Relaxed structures from a DFT study of a vacancy of O next to a vacancy of O in HfZrO4 (Pc)

They can include metastable forms and reference structures, such as a clean host or a free molecule. Learned potentials proposed many of the starting structures, and made any amorphous part.

A periodic cell (Hf24O94Zr24, charge +4), relaxed in HSE06:
142
Lattice="-5.2703 -10.0914 5.0721 -5.2277 5.0457 -10.1443 5.2845 -5.0457 -10.1443" pbc="T T T"
Zr -0.09 -1.188 -17.792
O -1.326 0.163 -16.474
O -1.369 -4.873 -16.434
O -0.548 -2.223 -16.003
O -3.249 -2.82 -15.922
Hf -2.421 -6.236 -15.187
Hf 0.103 -3.917 -15.155
Hf -2.338 -1.169 -15.2
O 1.759 -2.744 -14.28
O -3.735 -0.19 -13.951
O -3.773 -5.21 -13.918
O -1.161 -4.904 -13.905
O -1.147 0.184 -13.921
O -4.502 -7.889 -13.469
O -1.54 -2.332 -13.515
O -1.887 -7.26 -13.421
O -4.419 -2.808 -13.414
Zr -2.756 -8.914 -12.676
Zr -5.38 -6.225 -12.683
Zr 2.468 -4.045 -12.667
Zr -2.734 -3.878 -12.658
Zr -2.761 1.212 -12.674
Zr -0.146 -6.317 -12.638
Zr -0.123 -1.061 -12.567
O -3.96 -10.361 -11.366
O -1.367 -9.875 -11.375
O -4.008 -5.24 -11.399
O 1.258 -5.211 -11.407
O -1.382 -4.885 -11.387
O 3.851 -4.902 -11.408
O -4.011 -0.177 -11.393
O -1.365 0.161 -11.423
O 1.77 -2.694 -11.276
O -3.343 -7.927 -10.882
O -5.979 -7.254 -10.901
O -3.334 -2.858 -10.902
O -5.984 -2.214 -10.888
O -0.735 -2.214 -10.909
O -3.316 2.186 -10.861
O -0.697 -7.258 -10.841
Hf -2.44 -1.219 -10.152
Hf -2.507 -11.16 -10.11
Hf -5.063 -8.875 -10.117
Hf 0.208 -8.937 -10.095
Hf 2.834 -6.256 -10.126
Hf -2.442 -6.234 -10.129
Hf -5.068 -3.878 -10.144
Hf 0.165 -3.884 -10.142
Hf -5.051 1.172 -10.123
O -3.807 -5.217 -8.868
O 1.456 -5.218 -8.895
O -1.177 -4.879 -8.875
O 4.074 -4.872 -8.894
O -6.46 -4.85 -8.882
O -3.783 -0.218 -8.873
O -1.163 0.16 -8.908
O -3.803 -10.218 -8.773
O -1.186 -10.234 -8.838
O -6.39 0.173 -8.837
O 0.786 -2.831 -8.458
O -1.869 -7.283 -8.375
O -7.169 -7.211 -8.355
O 3.387 -7.229 -8.354
O -4.538 -2.845 -8.366
O -1.873 -2.194 -8.362
O -4.536 -7.867 -8.341
O 0.721 -7.939 -8.302
O -7.172 -2.169 -8.314
O -4.448 2.177 -8.301
Zr -2.662 1.096 -7.753
Zr 2.538 -8.876 -7.575
Zr -5.408 -6.192 -7.602
Zr -0.118 -6.22 -7.596
Zr -8.055 -3.862 -7.623
Zr -2.776 -3.851 -7.606
Zr 2.513 -3.871 -7.609
Zr -5.386 -1.192 -7.569
Zr -0.1 -1.211 -7.601
Zr 0.054 -11.227 -7.459
Zr -2.772 -8.841 -7.513
O -1.406 0.149 -6.371
O -4.031 -10.185 -6.257
O 1.272 -10.202 -6.259
O -1.371 -9.907 -6.319
O -9.304 -5.202 -6.329
O -4.029 -5.189 -6.318
O 1.259 -5.224 -6.345
O -6.69 -4.818 -6.33
O -1.389 -4.838 -6.331
O -3.983 0.097 -6.306
O -0.862 -12.376 -5.984
O -3.398 -2.761 -5.855
O 1.898 -2.83 -5.857
O -8.707 -2.749 -5.904
O -3.34 -7.841 -5.777
O -5.976 -7.209 -5.81
O -0.703 -7.216 -5.806
O -5.971 -2.171 -5.774
O -0.719 -2.195 -5.791
Hf 0.154 -13.954 -5.079
Hf -2.468 -11.247 -5.09
Hf -7.71 -6.21 -5.078
Hf -5.08 -3.87 -5.06
Hf 0.206 -3.88 -5.078
Hf -2.44 -1.176 -5.073
Hf -5.061 -8.833 -5.015
Hf 0.202 -8.841 -5.014
Hf -2.423 -6.172 -5.046
O -3.797 -10.241 -3.781
O -1.173 -9.919 -3.813
O -9.085 -5.209 -3.803
O -3.821 -5.23 -3.778
O -6.455 -4.881 -3.795
O -1.178 -4.85 -3.787
O -3.93 -0.237 -3.761
O -1.252 0.228 -3.809
O -1.891 -12.314 -3.384
O -7.167 -7.238 -3.296
O -1.881 -7.237 -3.287
O -4.547 -2.905 -3.257
O 0.714 -2.865 -3.279
O -1.939 -2.155 -3.263
O -4.563 -7.893 -3.219
Zr -2.771 -8.891 -2.512
Zr -5.439 -6.204 -2.506
Zr -0.152 -6.213 -2.509
Zr -2.781 -3.867 -2.509
Zr -0.152 -1.197 -2.537
O -4.045 -10.269 -1.257
O -1.421 -9.916 -1.263
O -4.066 -5.256 -1.211
O -1.417 -4.862 -1.233
O -3.435 -7.861 -0.72
O -6.331 -7.364 -0.728
O -3.386 -2.868 -0.712
O -0.716 -2.206 -0.726
Hf -2.476 -11.258 -0.001
Hf -5.12 -8.916 -0.034
Hf -2.449 -6.223 0.023
O -3.884 -10.248 1.261
O -3.779 -5.196 1.318
O -4.704 -7.867 1.743

A periodic cell (Hf24O94Zr24, charge +2), relaxed in HSE06:
142
Lattice="-5.2703 -10.0914 5.0721 -5.2277 5.0457 -10.1443 5.2845 -5.0457 -10.1443" pbc="T T T"
Zr -0.098 -1.18 -17.75
O -1.373 -4.894 -16.473
O -1.35 0.186 -16.485
O -0.692 -2.206 -15.954
Hf -2.427 -6.208 -15.185
Hf 0.219 -3.87 -15.204
Hf -2.393 -1.167 -15.226
O -3.787 -0.15 -13.973
O -1.169 0.182 -13.953
O -3.779 -5.195 -13.897
O -1.156 -4.869 -13.944
O -4.498 -7.882 -13.444
O -1.866 -7.242 -13.434
O 0.735 -2.867 -13.409
O -4.529 -2.84 -13.411
O -1.918 -2.175 -13.409
Zr -2.741 -8.92 -12.681
Zr -0.123 -6.214 -12.681
Zr 2.506 -3.857 -12.656
Zr -0.14 -1.189 -12.678
Zr -2.737 1.214 -12.662
Zr -5.347 -6.243 -12.647
Zr -2.789 -3.832 -12.625
O -4.007 -10.282 -11.411
O -1.398 -9.905 -11.398
O 1.236 -5.237 -11.396
O -1.407 -4.853 -11.389
O 3.871 -4.893 -11.397
O -4.046 -0.162 -11.432
O -1.404 0.169 -11.405
O -3.996 -5.24 -11.335
O -3.323 -7.903 -10.888
O -5.939 -7.219 -10.88
O -0.699 -7.222 -10.878
O -3.62 -2.754 -10.865
O 1.905 -2.85 -10.867
O -0.792 -2.244 -10.896
O -3.354 2.19 -10.865
Hf -2.425 -11.279 -10.142
Hf -5.044 -8.927 -10.147
Hf 0.151 -8.882 -10.114
Hf -2.416 -6.244 -10.135
Hf 2.813 -6.223 -10.134
Hf 0.187 -3.878 -10.13
Hf -2.45 -1.182 -10.145
Hf -5.071 1.15 -10.113
Hf -5.047 -4.042 -9.927
O -3.81 -10.294 -8.884
O -1.19 -9.92 -8.852
O 1.448 -5.222 -8.878
O -1.189 -4.871 -8.857
O 4.087 -4.873 -8.885
O -3.835 -0.207 -8.88
O -6.49 0.135 -8.854
O -1.201 0.179 -8.884
O -3.817 -5.255 -8.828
O -6.897 -2.445 -8.776
O -1.906 -2.183 -8.362
O -4.545 2.159 -8.351
O -1.879 -12.297 -8.345
O -4.527 -7.951 -8.35
O 0.72 -7.891 -8.324
O -7.154 -7.19 -8.321
O -1.902 -7.243 -8.339
O 3.357 -7.222 -8.344
O -4.49 -2.91 -8.256
O 0.722 -2.859 -8.342
Zr -0.161 -11.273 -7.565
Zr -2.779 -8.926 -7.598
Zr -5.364 -6.271 -7.575
Zr -0.142 -6.223 -7.583
Zr 2.496 -3.86 -7.607
Zr -7.973 -3.84 -7.599
Zr -5.375 -1.184 -7.595
Zr -0.135 -1.164 -7.611
Zr -2.763 1.185 -7.599
Zr 2.486 -8.859 -7.549
Zr -2.723 -3.844 -7.541
O -6.642 -4.886 -6.382
O -4.045 -10.289 -6.33
O 1.216 -10.27 -6.287
O -1.413 -9.911 -6.289
O -9.279 -5.224 -6.344
O -4.006 -5.225 -6.286
O 1.247 -5.221 -6.337
O -1.383 -4.87 -6.301
O -4.026 -0.194 -6.334
O -1.382 0.198 -6.331
O -6.02 -2.242 -5.892
O -0.735 -12.311 -5.811
O -3.345 -7.896 -5.799
O 1.908 -7.891 -5.779
O -5.998 -7.265 -5.768
O -0.707 -7.226 -5.765
O -8.601 -2.826 -5.845
O -3.327 -2.838 -5.763
O 1.943 -2.847 -5.802
O -0.713 -2.184 -5.831
O -3.338 2.185 -5.802
Hf 0.192 -13.971 -5.076
Hf -5.077 -8.926 -5.07
Hf -7.694 -6.228 -5.08
Hf -5.058 -3.867 -5.067
Hf 0.209 -3.826 -5.106
Hf -2.422 -1.158 -5.055
Hf -2.453 -11.28 -5.044
Hf 0.167 -8.914 -5.04
Hf -2.453 -6.231 -5.047
O -3.831 -10.274 -3.806
O -9.075 -5.22 -3.812
O -3.8 -5.223 -3.758
O -6.438 -4.873 -3.824
O -1.181 -4.801 -3.802
O -3.796 -0.164 -3.801
O -1.119 0.175 -3.8
O -1.186 -9.919 -3.738
O -4.529 -7.907 -3.288
O -7.186 -7.217 -3.25
O -4.525 -2.861 -3.263
O 0.739 -2.831 -3.307
O -1.92 -2.176 -3.263
O -1.905 -12.261 -3.248
O -1.855 -7.22 -3.232
Zr -0.077 -6.127 -2.69
Zr -2.784 -8.899 -2.542
Zr -5.41 -6.234 -2.529
Zr -2.787 -3.851 -2.499
Zr -0.148 -1.202 -2.515
O -4.01 -10.257 -1.263
O -4.1 -5.187 -1.223
O -1.4 -5.199 -1.231
O -1.369 -9.74 -1.086
O -3.32 -7.83 -0.821
O -0.776 -2.293 -0.784
O -5.964 -7.237 -0.727
O -3.346 -2.886 -0.698
Hf -2.417 -11.263 0.03
Hf -5.045 -8.901 -0.002
Hf -2.655 -6.167 0.087
O -3.719 -10.186 1.262
O -3.869 -5.18 1.335
O -4.438 -7.792 1.72

A periodic cell (Hf24O94Zr24, charge +1, net moment 1 μB), relaxed in HSE06:
142
Lattice="-5.2703 -10.0914 5.0721 -5.2277 5.0457 -10.1443 5.2845 -5.0457 -10.1443" pbc="T T T"
Zr -0.111 -1.179 -17.744
O -1.36 -4.852 -16.484
O -1.375 0.183 -16.475
O -0.673 -2.182 -15.925
Hf -2.413 -6.224 -15.201
Hf 0.226 -3.849 -15.186
Hf -2.41 -1.174 -15.206
O -3.787 -5.23 -13.937
O -1.16 -4.865 -13.944
O -3.78 -0.178 -13.935
O -1.156 0.188 -13.942
O -4.518 -7.918 -13.419
O -1.888 -7.225 -13.415
O -4.517 -2.881 -13.386
O 0.74 -2.859 -13.397
O -1.894 -2.176 -13.394
Zr -2.748 -8.913 -12.678
Zr -5.386 -6.255 -12.686
Zr -0.118 -6.241 -12.668
Zr -2.742 -3.865 -12.664
Zr 2.508 -3.858 -12.663
Zr -0.125 -1.173 -12.663
Zr -2.734 1.197 -12.671
O -4.006 -10.27 -11.403
O -1.371 -9.906 -11.41
O -4.013 -5.257 -11.392
O 1.248 -5.231 -11.395
O -1.387 -4.862 -11.387
O 3.88 -4.863 -11.404
O -3.997 -0.18 -11.392
O -1.374 0.198 -11.398
O -3.313 -7.895 -10.869
O -5.955 -7.236 -10.872
O -0.7 -7.233 -10.856
O 1.927 -2.851 -10.864
O -0.711 -2.188 -10.851
O -3.313 2.184 -10.852
O -3.347 -2.877 -10.823
O -5.922 -2.186 -10.841
Hf 0.206 -8.927 -10.164
Hf -5.092 -3.923 -10.214
Hf -2.42 -11.261 -10.142
Hf -5.046 -8.907 -10.137
Hf -2.421 -6.22 -10.117
Hf 2.826 -6.221 -10.14
Hf 0.197 -3.875 -10.135
Hf -2.446 -1.18 -10.14
Hf -5.061 1.185 -10.144
O -3.805 -10.263 -8.874
O -1.176 -9.905 -8.882
O 1.455 -5.225 -8.867
O -1.155 -4.878 -8.858
O 4.078 -4.861 -8.877
O -6.409 -4.844 -8.877
O -3.864 -0.23 -8.856
O -6.47 0.215 -8.874
O -1.206 0.179 -8.877
O -3.811 -5.114 -8.814
O -4.516 -7.868 -8.363
O 0.719 -7.92 -8.351
O -7.06 -2.203 -8.361
O -1.895 -12.272 -8.343
O -7.162 -7.195 -8.313
O -1.908 -7.211 -8.328
O 3.344 -7.211 -8.328
O 0.693 -2.868 -8.327
O -2.009 -2.158 -8.319
O -4.542 2.159 -8.326
Zr -0.141 -11.268 -7.604
Zr -2.77 -8.904 -7.611
Zr 2.469 -8.891 -7.613
Zr -5.356 -6.171 -7.592
Zr -0.128 -6.246 -7.596
Zr -8.016 -3.856 -7.605
Zr 2.483 -3.866 -7.597
Zr -0.161 -1.182 -7.604
Zr -5.442 -1.078 -7.574
Zr -2.775 1.18 -7.596
Zr -2.7 -3.881 -7.515
O -4.024 -10.258 -6.331
O 1.24 -10.277 -6.332
O -1.398 -9.905 -6.333
O -9.265 -5.227 -6.336
O 1.21 -5.221 -6.319
O -6.635 -4.852 -6.332
O -1.449 -4.926 -6.304
O -4.022 -0.179 -6.308
O -1.399 0.176 -6.326
O -0.708 -12.282 -5.795
O -3.36 -7.865 -5.825
O 1.925 -7.9 -5.793
O -0.688 -7.262 -5.781
O -5.93 -7.196 -5.779
O -8.583 -2.853 -5.802
O -3.348 -2.875 -5.785
O 1.918 -2.857 -5.778
O -5.964 -2.169 -5.823
O -0.74 -2.233 -5.829
O -3.327 2.193 -5.792
Hf 0.187 -13.968 -5.073
Hf -2.445 -11.265 -5.072
Hf -5.085 -8.911 -5.069
Hf 0.198 -8.935 -5.056
Hf -7.692 -6.217 -5.069
Hf -5.092 -3.866 -5.122
Hf -2.443 -1.171 -5.058
Hf -2.406 -6.287 -5.01
Hf 0.192 -3.867 -5.043
O -3.833 -5.225 -3.903
O -3.838 -10.275 -3.811
O -1.199 -9.919 -3.801
O -9.081 -5.234 -3.805
O -6.461 -4.864 -3.809
O -1.178 -4.879 -3.788
O -3.809 -0.174 -3.79
O -1.181 0.174 -3.805
O -1.933 -12.27 -3.262
O -4.54 -7.914 -3.27
O -7.181 -7.232 -3.265
O -4.54 -2.868 -3.259
O 0.716 -2.862 -3.265
O -1.905 -2.188 -3.276
O -1.911 -7.236 -3.222
Zr -5.419 -6.227 -2.554
Zr -2.79 -3.867 -2.559
Zr -2.801 -8.931 -2.527
Zr -0.127 -6.226 -2.512
Zr -0.146 -1.177 -2.526
O -4.05 -10.286 -1.262
O -1.406 -9.909 -1.258
O -4.026 -5.24 -1.303
O -1.404 -4.865 -1.258
O -3.335 -7.914 -0.718
O -5.97 -7.232 -0.733
O -3.345 -2.863 -0.731
O -0.716 -2.183 -0.719
Hf -2.456 -11.283 0.021
Hf -5.081 -8.908 0.005
Hf -2.448 -6.222 -0.01
O -3.823 -10.261 1.268
O -3.835 -5.238 1.252
O -4.533 -7.899 1.804

A periodic cell (Hf24O94Zr24), relaxed in HSE06:
142
Lattice="-5.2703 -10.0914 5.0721 -5.2277 5.0457 -10.1443 5.2845 -5.0457 -10.1443" pbc="T T T"
Zr -0.11 -1.191 -17.748
O -1.366 -4.874 -16.474
O -1.362 0.166 -16.478
O -0.678 -2.199 -15.936
Hf -2.41 -6.215 -15.189
Hf 0.221 -3.877 -15.208
Hf -2.412 -1.178 -15.211
O -3.785 -5.225 -13.903
O -1.153 -4.872 -13.941
O -3.791 -0.178 -13.946
O -1.162 0.187 -13.948
O -4.527 -7.914 -13.403
O -1.893 -7.22 -13.391
O -4.519 -2.869 -13.39
O 0.735 -2.87 -13.404
O -1.893 -2.178 -13.401
Zr -2.75 -8.916 -12.684
Zr -0.12 -6.24 -12.664
Zr 2.507 -3.86 -12.671
Zr -0.118 -1.179 -12.673
Zr -2.752 1.185 -12.674
Zr -5.375 -6.247 -12.642
Zr -2.743 -3.849 -12.649
O -4 -10.289 -11.408
O -1.373 -9.903 -11.414
O 1.246 -5.225 -11.4
O -1.382 -4.864 -11.397
O 3.869 -4.862 -11.397
O -4.005 -0.176 -11.406
O -1.377 0.191 -11.405
O -4.005 -5.256 -11.313
O -3.317 -7.909 -10.878
O -5.965 -7.272 -10.895
O 1.932 -2.852 -10.86
O -5.945 -2.171 -10.861
O -0.694 -2.19 -10.869
O -3.328 2.193 -10.868
O -0.692 -7.224 -10.837
O -3.324 -2.858 -10.85
Hf -5.041 -8.929 -10.153
Hf -2.421 -11.27 -10.145
Hf 0.205 -8.917 -10.144
Hf -2.446 -6.214 -10.13
Hf 2.822 -6.223 -10.139
Hf -5.056 -3.883 -10.116
Hf 0.198 -3.87 -10.138
Hf -2.42 -1.169 -10.14
Hf -5.058 1.171 -10.137
O -3.806 -10.275 -8.876
O -1.183 -9.9 -8.873
O 1.439 -5.228 -8.874
O -1.204 -4.863 -8.878
O 4.071 -4.87 -8.871
O -3.813 -0.195 -8.875
O -6.435 0.168 -8.87
O -1.182 0.192 -8.874
O -4.509 -7.897 -8.381
O -7.139 -2.215 -8.373
O -1.91 -12.263 -8.335
O 0.714 -7.92 -8.33
O -7.162 -7.193 -8.317
O -1.938 -7.194 -8.307
O 3.343 -7.231 -8.336
O -4.555 -2.93 -8.309
O 0.717 -2.872 -8.33
O -1.909 -2.156 -8.339
O -4.541 2.163 -8.33
Zr -0.146 -11.265 -7.592
Zr -2.766 -8.909 -7.596
Zr 2.489 -8.913 -7.591
Zr -5.379 -6.231 -7.639
Zr -0.141 -6.23 -7.602
Zr -2.748 -3.878 -7.64
Zr 2.489 -3.866 -7.592
Zr -8.043 -3.834 -7.577
Zr -5.389 -1.196 -7.599
Zr -0.139 -1.179 -7.597
Zr -2.765 1.181 -7.599
O -3.991 -5.233 -6.407
O -6.636 -4.865 -6.409
O -4.023 -10.272 -6.331
O 1.232 -10.282 -6.308
O -1.396 -9.904 -6.31
O -9.286 -5.225 -6.327
O 1.24 -5.244 -6.331
O -1.374 -4.865 -6.33
O -4.023 -0.19 -6.33
O -1.393 0.187 -6.326
O -0.712 -12.283 -5.79
O -3.335 -7.903 -5.793
O 1.924 -7.913 -5.778
O -0.697 -7.244 -5.788
O -8.593 -2.856 -5.76
O -3.336 -2.856 -5.777
O 1.929 -2.877 -5.784
O -5.977 -2.198 -5.799
O -0.698 -2.187 -5.789
O -3.331 2.184 -5.787
O -5.964 -7.228 -5.744
Hf 0.177 -13.966 -5.06
Hf -2.442 -11.267 -5.054
Hf -5.068 -8.907 -5.059
Hf -7.686 -6.218 -5.087
Hf -2.43 -6.223 -5.084
Hf -5.05 -3.877 -5.111
Hf 0.188 -3.876 -5.072
Hf -2.435 -1.184 -5.066
Hf 0.188 -8.919 -5.042
O -3.818 -10.269 -3.796
O -1.187 -9.916 -3.76
O -9.083 -5.231 -3.807
O -3.827 -5.232 -3.839
O -6.452 -4.858 -3.841
O -1.195 -4.865 -3.802
O -3.808 -0.179 -3.799
O -1.166 0.173 -3.797
O -1.92 -12.267 -3.254
O -7.191 -7.209 -3.251
O -1.923 -7.225 -3.266
O -4.558 -2.878 -3.273
O 0.715 -2.856 -3.271
O -1.921 -2.176 -3.253
O -4.546 -7.92 -3.246
Zr -2.78 -8.906 -2.51
Zr -5.414 -6.225 -2.547
Zr -0.157 -6.228 -2.522
Zr -2.788 -3.867 -2.546
Zr -0.149 -1.189 -2.518
O -4.034 -10.277 -1.254
O -4.035 -5.229 -1.274
O -1.41 -4.847 -1.26
O -1.401 -9.881 -1.164
O -3.353 -7.891 -0.724
O -5.974 -7.231 -0.723
O -3.356 -2.853 -0.731
O -0.722 -2.186 -0.714
Hf -2.437 -11.279 0.024
Hf -5.074 -8.91 0.005
Hf -2.448 -6.217 -0.004
O -3.769 -10.232 1.267
O -3.833 -5.227 1.273
O -4.577 -7.896 1.814

A periodic cell (Hf24O94Zr24, charge -2), relaxed in HSE06:
142
Lattice="-5.2703 -10.0914 5.0721 -5.2277 5.0457 -10.1443 5.2845 -5.0457 -10.1443" pbc="T T T"
Zr -0.11 -1.174 -17.727
O -1.366 -4.872 -16.479
O -1.372 0.197 -16.472
O -0.658 -2.182 -15.919
Hf -2.37 -6.231 -15.172
Hf 0.209 -3.877 -15.193
Hf -2.407 -1.182 -15.223
O -3.735 -0.163 -13.959
O -1.14 0.187 -13.952
O -3.781 -5.242 -13.94
O -1.147 -4.842 -13.936
O -4.525 -7.92 -13.392
O -1.862 -7.226 -13.369
O -4.5 -2.886 -13.42
O 0.753 -2.827 -13.448
O -1.89 -2.167 -13.403
Zr -2.73 -8.891 -12.674
Zr -5.371 -6.228 -12.675
Zr -2.722 -3.883 -12.691
Zr -0.114 -1.176 -12.691
Zr -2.74 1.19 -12.688
Zr 2.479 -3.909 -12.607
Zr 0.056 -6.214 -12.525
O -4.01 -10.262 -11.388
O -1.378 -9.896 -11.388
O -3.998 -5.226 -11.408
O -1.364 -4.864 -11.38
O 3.854 -4.905 -11.37
O -3.993 -0.196 -11.414
O -1.383 0.205 -11.406
O -3.289 -7.892 -10.852
O -5.923 -7.217 -10.851
O -3.312 -2.86 -10.872
O -5.959 -2.206 -10.861
O -0.693 -2.165 -10.885
O -3.389 2.212 -10.883
O 1.931 -2.892 -10.827
O -0.603 -7.187 -10.746
Hf 0.168 -3.869 -10.186
Hf -2.425 -1.172 -10.154
Hf -5.066 1.125 -10.166
Hf -2.423 -11.271 -10.121
Hf -5.042 -8.905 -10.134
Hf 2.765 -6.308 -10.121
Hf -2.424 -6.204 -10.132
Hf -5.057 -3.867 -10.149
Hf 0.205 -8.911 -10.048
O 1.398 -5.245 -8.954
O -3.796 -10.243 -8.864
O -3.815 -5.229 -8.879
O -6.432 -4.86 -8.873
O 4.069 -4.874 -8.866
O -1.209 -4.849 -8.864
O -3.816 -0.175 -8.887
O -6.43 0.153 -8.872
O -1.186 0.183 -8.888
O -1.196 -9.909 -8.841
O -4.538 -2.864 -8.358
O -1.911 -2.167 -8.357
O -4.555 2.197 -8.394
O -1.922 -12.271 -8.32
O -4.54 -7.905 -8.317
O -7.152 -7.22 -8.343
O -1.933 -7.214 -8.326
O 3.349 -7.196 -8.268
O 0.734 -2.865 -8.335
O -7.172 -2.187 -8.33
O 0.671 -7.943 -8.24
Zr 2.473 -8.923 -7.661
Zr -0.156 -11.296 -7.586
Zr -2.768 -8.896 -7.57
Zr -5.397 -6.211 -7.592
Zr -0.179 -6.22 -7.588
Zr -8.026 -3.858 -7.583
Zr -2.772 -3.855 -7.611
Zr 2.469 -3.879 -7.633
Zr -5.401 -1.202 -7.576
Zr -0.131 -1.184 -7.621
Zr -2.775 1.202 -7.614
O 1.219 -5.223 -6.355
O -4.025 -10.282 -6.317
O 1.23 -10.286 -6.317
O -1.404 -9.926 -6.313
O -9.322 -5.258 -6.318
O -4.026 -5.21 -6.335
O -6.671 -4.881 -6.323
O -1.415 -4.852 -6.335
O -4.027 -0.169 -6.33
O -1.388 0.211 -6.345
O -0.691 -2.188 -5.87
O -0.721 -12.304 -5.773
O -3.343 -7.893 -5.767
O 1.933 -7.902 -5.786
O -0.723 -7.255 -5.809
O -5.987 -7.244 -5.794
O -8.589 -2.87 -5.765
O 1.943 -2.858 -5.807
O -3.349 -2.826 -5.836
O -5.956 -2.214 -5.784
O -3.331 2.207 -5.83
Hf 0.175 -13.981 -5.054
Hf -2.441 -11.277 -5.054
Hf -5.068 -8.902 -5.057
Hf 0.202 -8.916 -5.084
Hf -7.709 -6.222 -5.059
Hf 0.175 -3.862 -5.064
Hf -2.421 -1.172 -5.099
Hf -2.443 -6.183 -5.01
Hf -5.014 -3.88 -5.001
O -1.068 -4.993 -3.872
O -3.815 -10.271 -3.8
O -1.182 -9.927 -3.804
O -3.869 -5.299 -3.805
O -9.08 -5.223 -3.796
O -6.463 -4.857 -3.797
O -3.791 -0.195 -3.77
O -1.184 0.175 -3.811
O -1.791 -2.255 -3.476
O -1.916 -7.26 -3.255
O -7.17 -7.217 -3.266
O 0.742 -2.854 -3.287
O -1.918 -12.275 -3.249
O -4.573 -7.932 -3.229
O -4.5 -2.902 -3.222
Zr -0.185 -1.18 -2.571
Zr -2.788 -8.907 -2.521
Zr -5.366 -6.171 -2.523
Zr -0.144 -6.247 -2.546
Zr -2.768 -3.49 -2.161
O -4.038 -10.267 -1.251
O -1.412 -9.91 -1.257
O -1.375 -4.908 -1.277
O -4.027 -5.103 -1.238
O -0.96 -2.376 -0.906
O -3.362 -7.865 -0.725
O -5.955 -7.203 -0.689
Hf -2.456 -11.273 0.002
Hf -5.084 -8.9 0.008
Hf -2.459 -6.181 -0.007
O -3.828 -10.276 1.271
O -3.892 -5.325 1.305
O -4.582 -7.956 1.844

A periodic cell (Hf24O94Zr24, charge +4), relaxed in DD-r2SCAN (20.5% exact exchange):
142
Lattice="-5.2573 -10.0683 5.0593 -5.2122 5.0342 -10.1186 5.2723 -5.0342 -10.1186" pbc="T T T"
Zr -0.092 -1.189 -17.744
O -1.361 -4.868 -16.385
O -1.317 0.161 -16.426
O -0.551 -2.223 -15.955
O -3.241 -2.825 -15.865
Hf -2.333 -1.171 -15.158
Hf -2.417 -6.228 -15.142
Hf 0.096 -3.912 -15.107
O 1.743 -2.737 -14.234
O -3.772 -5.211 -13.88
O -1.163 -4.899 -13.866
O -3.729 -0.206 -13.909
O -1.145 0.173 -13.882
O -1.534 -2.337 -13.476
O -4.498 -7.887 -13.425
O -1.891 -7.241 -13.372
O -4.417 -2.818 -13.367
Zr -2.751 -8.902 -12.639
Zr -0.144 -6.309 -12.599
Zr -5.367 -6.216 -12.645
Zr 2.466 -4.037 -12.629
Zr -2.728 -3.877 -12.62
Zr -2.748 1.198 -12.634
Zr -0.111 -1.077 -12.531
O -3.992 -5.238 -11.364
O 1.261 -5.207 -11.37
O -1.373 -4.879 -11.352
O 3.847 -4.897 -11.374
O -3.993 -0.187 -11.355
O -1.351 0.154 -11.388
O -3.949 -10.346 -11.334
O -1.36 -9.859 -11.338
O 1.753 -2.687 -11.244
O -5.963 -7.242 -10.858
O -3.325 -2.86 -10.859
O -0.736 -2.215 -10.866
O -3.333 -7.918 -10.84
O -0.695 -7.246 -10.797
O -5.968 -2.214 -10.846
O -3.304 2.171 -10.818
Hf -2.504 -11.141 -10.081
Hf -5.052 -8.865 -10.084
Hf 0.204 -8.927 -10.062
Hf -2.438 -6.225 -10.099
Hf 2.823 -6.247 -10.097
Hf -5.057 -3.877 -10.114
Hf 0.161 -3.885 -10.111
Hf -2.435 -1.218 -10.12
Hf -5.038 1.161 -10.091
O 1.442 -5.221 -8.868
O -1.183 -4.866 -8.85
O 4.053 -4.86 -8.87
O -6.452 -4.839 -8.858
O -1.167 0.16 -8.882
O -3.795 -10.202 -8.751
O -1.189 -10.213 -8.809
O -3.805 -5.218 -8.844
O -3.78 -0.228 -8.841
O -6.38 0.173 -8.81
O 0.778 -2.84 -8.425
O -4.531 -7.865 -8.306
O 0.706 -7.941 -8.265
O -1.873 -7.26 -8.341
O -7.157 -7.195 -8.322
O 3.365 -7.208 -8.32
O -4.534 -2.854 -8.333
O -7.159 -2.161 -8.28
O -1.875 -2.187 -8.327
O -4.447 2.159 -8.269
Zr -2.656 1.094 -7.723
Zr 2.53 -8.864 -7.551
Zr -5.394 -6.184 -7.578
Zr -0.119 -6.211 -7.572
Zr -8.035 -3.86 -7.602
Zr -2.769 -3.85 -7.583
Zr 2.505 -3.87 -7.584
Zr -0.102 -1.215 -7.577
Zr -2.762 -8.829 -7.49
Zr -5.37 -1.193 -7.541
Zr 0.054 -11.211 -7.435
O -1.361 -9.89 -6.295
O -9.275 -5.2 -6.31
O -4.013 -5.187 -6.296
O 1.262 -5.223 -6.32
O -6.668 -4.809 -6.31
O -1.38 -4.831 -6.309
O -3.972 0.092 -6.277
O -1.399 0.14 -6.349
O -4.014 -10.169 -6.238
O 1.272 -10.188 -6.238
O -0.871 -12.359 -5.962
O -8.691 -2.748 -5.88
O -5.96 -7.196 -5.781
O -0.703 -7.204 -5.776
O -3.392 -2.761 -5.829
O 1.892 -2.832 -5.827
O -0.718 -2.196 -5.757
O -3.331 -7.833 -5.746
O -5.958 -2.172 -5.743
Hf 0.15 -13.933 -5.064
Hf -2.465 -11.225 -5.071
Hf -7.693 -6.199 -5.062
Hf 0.202 -3.879 -5.058
Hf -2.439 -1.177 -5.053
Hf -5.052 -8.825 -5.002
Hf 0.198 -8.83 -4.999
Hf -2.421 -6.163 -5.03
Hf -5.071 -3.87 -5.043
O -3.798 -10.232 -3.77
O -1.181 -9.896 -3.801
O -9.071 -5.209 -3.795
O -3.821 -5.232 -3.766
O -6.447 -4.868 -3.783
O -1.184 -4.839 -3.775
O -1.255 0.224 -3.799
O -3.924 -0.241 -3.746
O -1.894 -12.284 -3.365
O -7.159 -7.215 -3.277
O -1.887 -7.216 -3.265
O 0.704 -2.879 -3.255
O -4.563 -7.893 -3.199
O -4.544 -2.913 -3.238
O -1.944 -2.148 -3.24
Zr -2.766 -8.878 -2.503
Zr -5.425 -6.196 -2.498
Zr -0.152 -6.204 -2.498
Zr -2.775 -3.867 -2.497
Zr -0.153 -1.203 -2.526
O -1.414 -9.898 -1.255
O -4.031 -10.255 -1.249
O -4.053 -5.253 -1.203
O -1.409 -4.854 -1.223
O -3.429 -7.852 -0.704
O -6.322 -7.36 -0.718
O -3.38 -2.871 -0.695
O -0.715 -2.205 -0.706
Hf -2.473 -11.238 0.003
Hf -5.111 -8.907 -0.031
Hf -2.445 -6.214 0.029
O -3.882 -10.24 1.259
O -3.777 -5.197 1.317
O -4.699 -7.866 1.747
